Relaxed surfaces of GdAlSc22Te12S24 (Pm)

Miller indices refer to the conventional cell with roughly a = 11.7 Å, b = 10.2 Å, c = 12.6 Å, beta = 90.0°. A slab's termination, or an adsorbate's site, needn't be the most stable one. Unless it was free, the lattice is the bulk crystal's, which may come from another functional.

A (010) slab (2 Al, 2 Gd, 48 S, 44 Sc and 24 Te atoms, net moment 14 μB), relaxed in r2SCAN+rVV10 with the first 60 atoms held:
120
Lattice="11.7159 0 0 0.0149 12.5611 0 0 0 33.289" pbc="T T F"
Te 5.846 0.021 12.774
Te 9.773 0.008 12.774
Sc 0.006 2.148 12.774
Sc 3.894 2.147 12.774
Sc 7.815 2.149 12.774
S 1.948 3.835 12.774
S 5.85 3.812 12.774
S 9.778 3.825 12.774
S 1.986 8.72 12.774
S 5.888 8.773 12.774
S 9.718 8.752 12.774
Sc 3.917 10.424 12.774
Sc 11.723 10.393 12.774
Sc 7.813 10.473 12.774
Te 1.958 12.553 12.774
Te 7.8 6.266 15.196
S 11.715 10.02 15.245
S 0.004 2.459 15.318
S 3.908 2.459 15.315
S 7.813 2.473 15.31
Sc 1.954 4.137 15.325
Sc 5.859 4.129 15.304
Sc 9.77 4.139 15.314
Te 3.927 6.275 15.301
Sc 1.992 8.397 15.311
Sc 5.876 8.433 15.303
Sc 9.722 8.394 15.298
S 3.923 10.1 15.314
Te 11.714 6.283 15.431
S 7.811 10.129 15.373
Te 2.037 0.063 17.858
Te 9.63 0.054 17.858
Sc 11.701 2.121 17.858
Sc 3.951 2.153 17.858
Sc 7.79 2.209 17.858
S 1.965 3.801 17.858
S 9.772 3.833 17.858
S 5.852 3.868 17.858
S 2.072 8.703 17.858
S 5.962 8.783 17.858
S 9.531 8.752 17.858
Al 7.768 10.316 17.858
Sc 3.954 10.429 17.858
Gd 11.692 10.479 17.858
Te 5.959 12.51 17.858
Te 11.714 6.283 20.286
S 7.811 10.129 20.344
S 0.004 2.459 20.399
S 3.908 2.459 20.401
S 7.813 2.473 20.406
Sc 1.954 4.137 20.392
Sc 5.859 4.129 20.412
Sc 9.77 4.139 20.402
Te 3.927 6.275 20.416
Sc 1.992 8.397 20.406
Sc 5.876 8.433 20.413
Sc 9.722 8.394 20.419
S 3.923 10.1 20.403
Te 7.8 6.266 20.521
S 11.715 10.02 20.471
Te 9.985 0.381 6.67
Te 2.191 0.099 7.099
Te 6.228 12.327 7.278
S 5.95 3.619 7.626
S 2.04 8.878 7.633
S 9.454 9.052 7.611
Gd 11.674 10.585 7.642
S 2.063 3.795 7.66
S 9.813 3.836 7.698
S 5.796 8.691 7.697
Sc 7.972 2.146 7.797
Sc 3.935 2.209 7.839
Sc 0.055 2.288 7.752
Sc 3.962 10.417 7.838
Al 7.502 10.129 7.989
Sc 1.961 8.449 10.143
S 0.035 2.417 10.225
S 7.865 2.405 10.245
Sc 5.905 4.107 10.152
Sc 9.801 4.142 10.182
Sc 1.967 4.151 10.178
Te 11.713 6.329 10.159
Sc 5.832 8.378 10.229
Sc 9.712 8.464 10.151
S 11.696 10.133 10.238
S 3.924 2.42 10.253
Te 3.913 6.259 10.328
Te 7.817 6.272 10.313
S 7.749 10.143 10.263
S 3.918 10.153 10.262
Te 9.768 0.004 22.945
S 1.95 3.881 22.916
S 5.853 3.867 22.931
S 9.772 3.875 22.923
S 1.972 8.675 22.934
S 5.875 8.71 22.922
S 9.747 8.694 22.93
Te 1.96 12.556 22.937
Te 5.85 0.012 22.955
Sc 0.003 2.157 23.014
Sc 3.899 2.156 23.017
Sc 7.813 2.158 23.018
Sc 3.913 10.411 23.018
Sc 7.817 10.436 22.995
Sc 11.724 10.39 23.043
Sc 1.952 4.161 25.341
Sc 9.771 4.155 25.346
Sc 5.87 8.424 25.346
Sc 5.857 4.149 25.351
Sc 1.966 8.408 25.356
Sc 9.754 8.416 25.353
S 0.005 2.606 25.516
S 3.899 2.607 25.519
S 7.816 2.609 25.52
S 11.721 9.949 25.537
S 3.914 9.964 25.521
S 7.814 9.978 25.508
Te 3.915 6.285 26.004
Te 7.811 6.286 25.997
Te 11.717 6.283 26.009

A (010) slab (2 Al, 2 Gd, 48 S, 44 Sc and 24 Te atoms, net moment 14 μB), relaxed in r2SCAN+rVV10 with the first 60 atoms held:
120
Lattice="11.7159 0 0 0.0149 12.5611 0 0 0 33.2954" pbc="T T F"
Te 11.714 6.283 12.781
S 7.811 10.129 12.839
S 0.004 2.459 12.893
S 3.908 2.459 12.896
S 7.813 2.473 12.901
Sc 1.954 4.137 12.886
Sc 5.859 4.129 12.907
Sc 9.77 4.139 12.897
Te 3.927 6.275 12.911
Sc 1.992 8.397 12.9
Sc 5.876 8.433 12.908
Sc 9.722 8.394 12.913
S 3.923 10.1 12.897
Te 7.8 6.266 13.016
S 11.715 10.02 12.966
Te 5.846 0.021 15.437
Te 9.773 0.008 15.437
Sc 0.006 2.148 15.437
Sc 3.894 2.147 15.437
Sc 7.815 2.149 15.437
S 1.948 3.835 15.437
S 5.85 3.812 15.437
S 9.778 3.825 15.437
S 1.986 8.72 15.437
S 5.888 8.773 15.437
S 9.718 8.752 15.437
Sc 3.917 10.424 15.437
Sc 11.723 10.393 15.437
Sc 7.813 10.473 15.437
Te 1.958 12.553 15.437
Te 7.8 6.266 17.858
S 11.715 10.02 17.908
S 0.004 2.459 17.981
S 3.908 2.459 17.978
S 7.813 2.473 17.973
Sc 1.954 4.137 17.988
Sc 5.859 4.129 17.967
Sc 9.77 4.139 17.977
Te 3.927 6.275 17.963
Sc 1.992 8.397 17.974
Sc 5.876 8.433 17.966
Sc 9.722 8.394 17.961
S 3.923 10.1 17.977
S 7.811 10.129 18.036
Te 11.714 6.283 18.094
Te 2.037 0.063 20.521
Te 9.63 0.054 20.521
Sc 11.701 2.121 20.521
Sc 3.951 2.153 20.521
Sc 7.79 2.209 20.521
S 1.965 3.801 20.521
S 9.772 3.833 20.521
S 5.852 3.868 20.521
S 2.072 8.703 20.521
S 5.962 8.783 20.521
S 9.531 8.752 20.521
Al 7.768 10.316 20.521
Sc 3.954 10.429 20.521
Gd 11.692 10.479 20.521
Te 5.959 12.51 20.521
Te 7.812 6.309 7.182
Te 3.918 6.283 7.258
Te 11.722 6.259 7.391
S 11.711 9.86 7.635
S 3.935 2.608 7.774
S 7.805 2.639 7.765
S 11.718 2.586 7.78
S 3.935 9.962 7.772
Sc 9.778 4.15 7.947
Sc 5.861 4.176 7.938
Sc 1.993 8.387 7.934
Sc 5.876 8.425 7.941
Sc 9.722 8.394 7.929
S 7.802 10.047 7.876
Sc 1.959 4.13 7.957
Al 7.765 10.256 10.233
Sc 11.7 2.133 10.284
Sc 3.962 2.161 10.279
Sc 7.791 2.209 10.279
Sc 3.951 10.419 10.282
Gd 11.695 10.479 10.268
Te 2.04 0.067 10.355
Te 9.638 0.057 10.377
S 1.971 3.848 10.372
S 5.858 3.923 10.373
S 9.769 3.885 10.372
S 2.059 8.651 10.362
S 5.944 8.709 10.38
S 9.559 8.686 10.374
Te 5.958 12.498 10.364
S 3.916 2.41 23.045
S 11.715 2.41 23.039
Te 11.716 6.288 22.989
S 3.914 10.154 23.048
S 7.814 10.18 22.952
S 7.808 2.427 23.053
Sc 1.956 4.125 23.122
Sc 9.764 4.131 23.139
Te 3.918 6.281 23.08
Sc 5.867 8.44 23.143
S 11.719 10.097 23.149
Sc 5.859 4.129 23.155
Te 7.804 6.274 23.154
Sc 1.978 8.422 23.161
Sc 9.742 8.415 23.165
Sc 7.811 10.5 25.385
Sc 0.002 2.133 25.461
Sc 3.899 2.136 25.468
Sc 7.812 2.145 25.476
Sc 3.92 10.44 25.471
S 1.949 3.687 25.628
S 9.772 3.686 25.641
S 5.892 8.918 25.623
Sc 11.719 10.388 25.555
S 5.851 3.682 25.655
S 1.988 8.867 25.674
S 9.711 8.897 25.653
Te 5.85 0.02 26.133
Te 9.766 0.009 26.123
Te 1.958 12.557 26.124

A (021) slab (3 Al, 3 Gd, 72 S, 66 Sc and 36 Te atoms, net moment 21 μB), relaxed in r2SCAN+rVV10 with the first 60 atoms held:
180
Lattice="11.7159 0 0 0.0298 27.102 0 0 0 27.7493" pbc="T T F"
S 0.004 1.326 12.415
S 3.908 1.325 12.417
S 7.813 1.336 12.427
S 2.072 8.067 12.403
S 5.962 8.142 12.433
S 9.531 8.113 12.421
S 0.019 14.876 12.418
S 3.923 14.877 12.416
S 7.828 14.892 12.416
S 2.001 21.634 12.409
S 5.903 21.683 12.429
S 9.733 21.664 12.421
Sc 1.954 2.884 13.038
Sc 9.77 2.882 13.049
Al 7.768 9.563 13.008
Sc 5.874 16.429 13.032
Sc 9.785 16.435 13.045
Sc 3.932 23.213 13.048
Sc 11.738 23.185 13.037
Sc 5.859 2.869 13.054
Sc 3.954 9.667 13.05
Gd 11.692 9.714 13.069
Sc 1.969 16.429 13.054
Sc 7.828 23.259 13.067
Te 11.714 4.913 13.745
Te 7.815 18.451 13.733
Te 5.959 11.596 13.831
Te 3.942 18.42 13.834
Te 1.973 25.187 13.847
Te 3.927 4.857 13.863
Te 2.051 11.702 13.874
Te 9.644 11.693 13.87
Te 5.876 25.214 13.858
Te 9.802 25.202 13.853
Te 7.8 4.81 13.957
Te 11.729 18.378 13.957
Sc 1.992 6.828 14.649
Sc 11.716 13.61 14.646
Sc 2.007 20.383 14.639
Sc 5.891 20.419 14.646
Sc 9.736 20.385 14.626
Sc 0.006 0.084 14.656
Sc 3.894 0.082 14.656
Sc 7.815 0.085 14.657
Sc 9.722 6.82 14.66
Sc 5.876 6.859 14.67
Sc 3.966 13.639 14.658
Sc 7.805 13.691 14.679
S 7.811 8.457 15.242
S 11.73 21.912 15.188
S 1.948 1.647 15.289
S 5.85 1.626 15.28
S 9.778 1.638 15.285
S 11.715 8.308 15.319
S 3.923 8.407 15.285
S 1.98 15.167 15.276
S 5.867 15.229 15.301
S 9.786 15.196 15.288
S 3.938 21.96 15.281
S 7.826 21.965 15.347
S 3.959 3.404 7.732
S 7.852 3.434 7.727
S 0.04 3.453 7.726
S 1.994 10.199 7.692
S 9.72 10.218 7.722
S 3.882 16.98 7.725
S 7.823 16.977 7.722
S 11.718 16.969 7.734
S 5.83 23.602 7.721
S 2.103 23.667 7.668
S 9.406 23.841 7.713
S 5.899 10.228 7.755
Gd 11.686 25.16 8.283
Sc 11.725 11.546 8.401
Sc 2 4.771 8.497
Sc 5.9 4.77 8.494
Sc 9.794 4.788 8.5
Sc 3.926 11.56 8.497
Sc 1.935 18.334 8.503
Sc 5.854 18.306 8.489
Sc 9.771 18.328 8.497
Sc 3.948 25.076 8.49
Sc 7.816 11.58 8.602
Al 7.536 24.835 8.553
Te 6.077 0.01 8.655
Te 11.682 20.536 8.748
Te 7.824 6.939 8.799
Te 2.064 0.172 8.9
Te 3.943 6.911 8.886
Te 1.956 13.669 8.938
Te 5.861 13.708 8.913
Te 9.785 13.685 8.934
Te 0.029 6.864 9.088
Te 3.9 20.386 9.06
Te 7.797 20.391 9.066
Te 9.803 0.181 9.195
Sc 9.749 8.825 9.845
Sc 3.957 2.05 9.884
Sc 0.025 2.082 9.892
Sc 7.871 2.081 9.888
Sc 1.995 8.836 9.859
Sc 5.882 8.836 9.869
Sc 3.899 15.611 9.882
Sc 7.826 15.613 9.882
Sc 11.727 15.611 9.889
Sc 5.836 22.334 9.931
Sc 1.959 22.37 9.87
Sc 9.701 22.397 9.881
S 0.012 10.36 10.506
S 2.045 3.589 10.623
S 5.889 3.575 10.623
S 9.788 3.643 10.644
S 3.933 10.37 10.622
S 5.859 17.129 10.613
S 1.951 17.156 10.637
S 9.783 17.151 10.628
S 3.905 23.921 10.633
S 7.763 23.942 10.635
S 11.703 23.87 10.576
S 7.821 10.354 10.72
S 1.974 6.123 17.076
S 9.747 6.139 17.081
S 5.877 6.156 17.079
S 3.941 12.919 17.075
S 7.813 12.938 17.091
S 11.722 12.905 17.065
S 2.061 19.689 17.076
S 5.949 19.703 17.077
S 9.562 19.735 17.091
S 0.039 26.442 17.075
S 3.943 26.462 17.068
S 7.853 26.487 17.079
Sc 1.957 0.889 17.819
Sc 5.862 0.906 17.811
Sc 9.784 0.904 17.814
Sc 0.008 7.643 17.836
Sc 3.915 7.673 17.821
Sc 7.817 7.705 17.812
Sc 1.965 14.442 17.798
Sc 5.873 14.454 17.849
Sc 9.778 14.45 17.823
Sc 3.963 21.243 17.834
Al 7.752 21.066 17.852
Gd 11.704 21.335 17.876
Te 11.724 16.458 18.495
Te 6.015 23.16 18.524
Te 0.012 2.834 18.753
Te 3.917 2.831 18.758
Te 7.816 2.83 18.767
Te 1.96 9.602 18.751
Te 5.864 9.607 18.788
Te 9.78 9.603 18.773
Te 3.92 16.356 18.822
Te 7.823 16.326 18.962
Te 9.678 23.177 19.016
Te 2.089 23.135 19.066
Sc 1.969 4.948 19.206
Sc 5.872 4.962 19.203
Sc 9.759 4.953 19.207
Sc 0.014 11.731 19.194
Sc 3.913 11.731 19.201
Sc 7.826 11.732 19.208
Sc 1.995 18.486 19.199
Sc 5.88 18.501 19.209
Sc 9.735 18.485 19.207
Sc 0.028 25.275 19.224
Sc 3.97 25.283 19.197
Sc 7.847 25.345 19.237
S 7.798 19.945 19.936
S 0.007 6.287 19.982
S 3.918 6.306 19.973
S 7.817 6.322 19.966
S 1.96 13.09 19.959
S 5.866 13.068 19.986
S 9.786 13.083 19.972
S 3.948 19.85 19.975
S 2.007 26.634 19.955
S 5.878 26.649 19.99
S 9.827 26.677 19.978
S 11.719 19.708 20.062

A (101) slab (2 Al, 2 Gd, 48 S, 44 Sc and 24 Te atoms, net moment 14 μB), relaxed in r2SCAN+rVV10 with the first 40 atoms held:
120
Lattice="10.1684 0 0 0 17.1666 0 0 0 30.2315" pbc="T T F"
S 2.486 7.093 13.48
S 7.683 7.093 13.48
S 0 15.725 13.462
S 5.084 15.689 13.473
Al 0 6.927 13.576
Sc 5.084 1.084 13.746
Te 5.084 3.97 13.725
Te 0 4.089 13.748
Sc 5.084 6.843 13.716
Sc 2.56 9.665 13.695
Sc 7.608 9.665 13.695
Te 2.428 12.568 13.714
Te 7.741 12.568 13.714
Sc 2.533 15.471 13.683
Sc 7.635 15.471 13.683
Sc 0 1.118 13.792
S 0 9.273 13.8
S 5.084 9.4 13.937
S 2.543 0.865 13.969
S 7.625 0.865 13.969
S 5.084 1.198 16.312
S 2.613 9.834 16.263
S 7.555 9.834 16.263
S 0 1.159 16.352
Sc 2.554 0.972 16.534
Sc 7.614 0.972 16.534
Te 0 6.524 16.516
Sc 5.084 9.567 16.523
Sc 0 3.693 16.639
Sc 5.084 3.754 16.617
Te 5.084 6.655 16.59
Gd 0 9.483 16.558
Sc 2.547 12.38 16.614
Sc 7.621 12.38 16.614
Te 2.558 15.252 16.584
Te 7.611 15.252 16.584
S 2.548 3.516 16.835
S 7.62 3.516 16.835
S 5.084 12.14 16.83
S 0 12.21 16.881
S 2.645 2.045 7.371
S 7.524 2.045 7.371
S 5.084 10.549 7.486
S 0 10.449 7.568
Gd 0 1.483 7.94
Te 2.547 7.239 7.945
Te 7.621 7.239 7.945
Te 0 15.652 7.913
Te 5.084 15.822 7.932
Sc 5.084 1.585 8.054
Sc 2.565 10.114 8.077
Sc 7.604 10.114 8.077
Sc 2.555 4.399 8.223
Sc 7.613 4.399 8.223
Sc 5.084 12.943 8.21
S 0 4.218 8.313
S 5.084 4.181 8.329
S 2.543 12.692 8.292
S 7.625 12.692 8.292
Sc 0 12.828 8.251
S 2.539 4.446 10.709
S 7.629 4.446 10.709
S 0 12.986 10.73
S 5.084 13.038 10.7
Te 2.74 9.919 10.847
Te 7.428 9.919 10.847
Sc 0 15.596 10.827
Sc 5.084 15.622 10.827
Te 0 1.332 10.902
Te 5.084 1.34 10.853
Sc 0 4.244 10.884
Sc 5.084 4.248 10.88
Sc 2.552 7.033 10.851
Sc 7.616 7.033 10.851
Sc 2.546 12.83 10.868
Sc 7.623 12.83 10.868
S 2.539 15.366 11.119
S 7.63 15.366 11.119
S 0 6.817 11.219
S 5.084 6.778 11.162
S 0 3.865 19.191
S 5.084 3.864 19.183
S 2.544 12.451 19.178
S 7.624 12.451 19.178
Te 2.622 0.728 19.418
Te 7.546 0.728 19.418
Sc 0 6.411 19.412
Sc 5.084 6.393 19.445
Te 5.084 9.305 19.416
Sc 2.558 14.984 19.448
Sc 7.611 14.984 19.448
Sc 2.542 3.61 19.475
Sc 7.627 3.61 19.475
Sc 5.084 12.195 19.467
Sc 0 12.261 19.508
S 2.539 6.207 19.609
S 7.629 6.207 19.609
Te 0 9.336 19.552
S 0 14.849 19.627
S 5.084 14.78 19.602
Al 0 14.913 21.935
S 5.084 6.518 22.021
S 0 6.562 22.021
S 2.518 15.087 21.994
S 7.651 15.087 21.994
Sc 2.536 6.301 22.093
Sc 7.632 6.301 22.093
Sc 5.084 14.845 22.086
Sc 2.569 0.495 22.192
Sc 7.599 0.495 22.192
Sc 5.084 9.117 22.207
Sc 0 9.144 22.293
Te 2.495 3.401 22.371
Te 7.674 3.401 22.371
Te 5.084 11.981 22.365
Te 0 12.193 22.39
S 5.084 0.088 22.745
S 0 17.056 22.704
S 2.542 8.706 22.783
S 7.627 8.706 22.783

A (10-1) slab (2 Al, 2 Gd, 48 S, 44 Sc and 24 Te atoms, net moment 14 μB), relaxed in r2SCAN+rVV10 with the first 40 atoms held:
120
Lattice="10.1684 0 0 0 17.1869 0 0 0 30.2057" pbc="T T F"
S 0 13.475 13.222
S 2.543 4.726 13.408
S 7.625 4.726 13.408
S 5.084 13.348 13.359
Sc 0 4.92 13.649
Sc 5.084 4.963 13.611
Gd 0 10.738 13.623
Sc 2.56 13.607 13.606
Sc 7.608 13.607 13.606
Sc 2.554 2.174 13.694
Sc 7.614 2.174 13.694
Te 0 7.754 13.675
Te 5.084 7.87 13.656
Sc 5.084 10.78 13.705
Te 2.663 16.474 13.654
Te 7.506 16.474 13.654
S 0 2.369 13.867
S 5.084 2.412 13.904
S 2.613 11.058 13.953
S 7.555 11.058 13.953
S 2.548 2.051 16.253
S 7.62 2.051 16.253
S 5.084 10.652 16.293
Sc 0 2.259 16.416
S 0 10.606 16.367
Sc 5.084 2.286 16.475
Te 5.084 5.185 16.489
Sc 5.084 8.089 16.541
Sc 2.547 10.885 16.517
Sc 7.621 10.885 16.517
Te 2.428 13.79 16.503
Te 7.741 13.79 16.503
Sc 2.544 16.684 16.545
Sc 7.624 16.684 16.545
Te 0 5.17 16.61
Sc 0 8.06 16.564
S 2.544 8.322 16.766
S 7.624 8.322 16.766
S 0 16.907 16.756
S 5.084 16.908 16.766
S 2.548 9.884 7.427
S 7.62 9.884 7.427
S 0 1.319 7.506
S 5.084 1.308 7.475
Te 5.084 13.208 7.84
Te 2.54 4.616 7.872
Te 7.629 4.616 7.872
Sc 2.547 1.731 8.037
Sc 7.621 1.731 8.037
Sc 0 10.266 7.956
Sc 5.084 10.311 8.013
Sc 2.546 7.493 8.146
Sc 7.623 7.493 8.146
Te 0 13.232 8.117
Sc 5.084 16.092 8.139
S 0 7.699 8.211
S 5.084 7.721 8.224
Sc 0 16.121 8.215
S 2.539 16.326 8.236
S 7.629 16.326 8.236
S 2.543 7.403 10.631
S 7.625 7.403 10.631
S 5.084 15.976 10.62
Te 0 10.509 10.688
Sc 5.084 13.389 10.726
S 0 16.008 10.722
Te 2.568 1.922 10.814
Te 7.6 1.922 10.814
Sc 2.536 4.816 10.77
Sc 7.633 4.816 10.77
Sc 0 7.613 10.798
Sc 5.084 7.594 10.798
Te 5.084 10.509 10.803
Al 0 13.614 10.808
Sc 2.561 16.197 10.809
Sc 7.607 16.197 10.809
S 2.491 13.663 11.045
S 7.678 13.663 11.045
S 0 5.05 11.081
S 5.084 5.061 11.054
S 0 7.876 19.144
S 5.084 7.955 19.099
S 2.54 16.579 19.108
S 7.628 16.579 19.108
Te 0 2.578 19.3
Sc 5.084 5.418 19.31
Te 5.084 2.521 19.365
Al 0 5.53 19.397
Sc 2.552 8.223 19.389
Sc 7.616 8.223 19.389
Te 2.59 11.117 19.375
Te 7.578 11.117 19.375
Sc 2.539 14.044 19.356
Sc 7.63 14.044 19.356
Sc 0 16.847 19.405
Sc 5.084 16.826 19.403
S 2.483 5.629 19.486
S 7.685 5.629 19.486
S 0 14.223 19.5
S 5.084 14.23 19.514
S 0 5.42 21.765
S 5.084 5.366 21.851
S 2.544 13.896 21.93
S 7.625 13.896 21.93
Sc 2.561 5.597 21.974
Sc 7.608 5.597 21.974
Sc 0 14.046 21.977
Sc 5.084 14.143 22.004
Gd 0 2.674 22.245
Sc 5.084 2.779 22.165
Sc 2.557 11.314 22.15
Sc 7.611 11.314 22.15
Te 2.589 8.435 22.293
Te 7.579 8.435 22.293
Te 0 16.869 22.316
Te 5.084 17.032 22.291
S 0 11.666 22.681
S 5.084 11.748 22.713
S 2.638 3.256 22.851
S 7.53 3.256 22.851
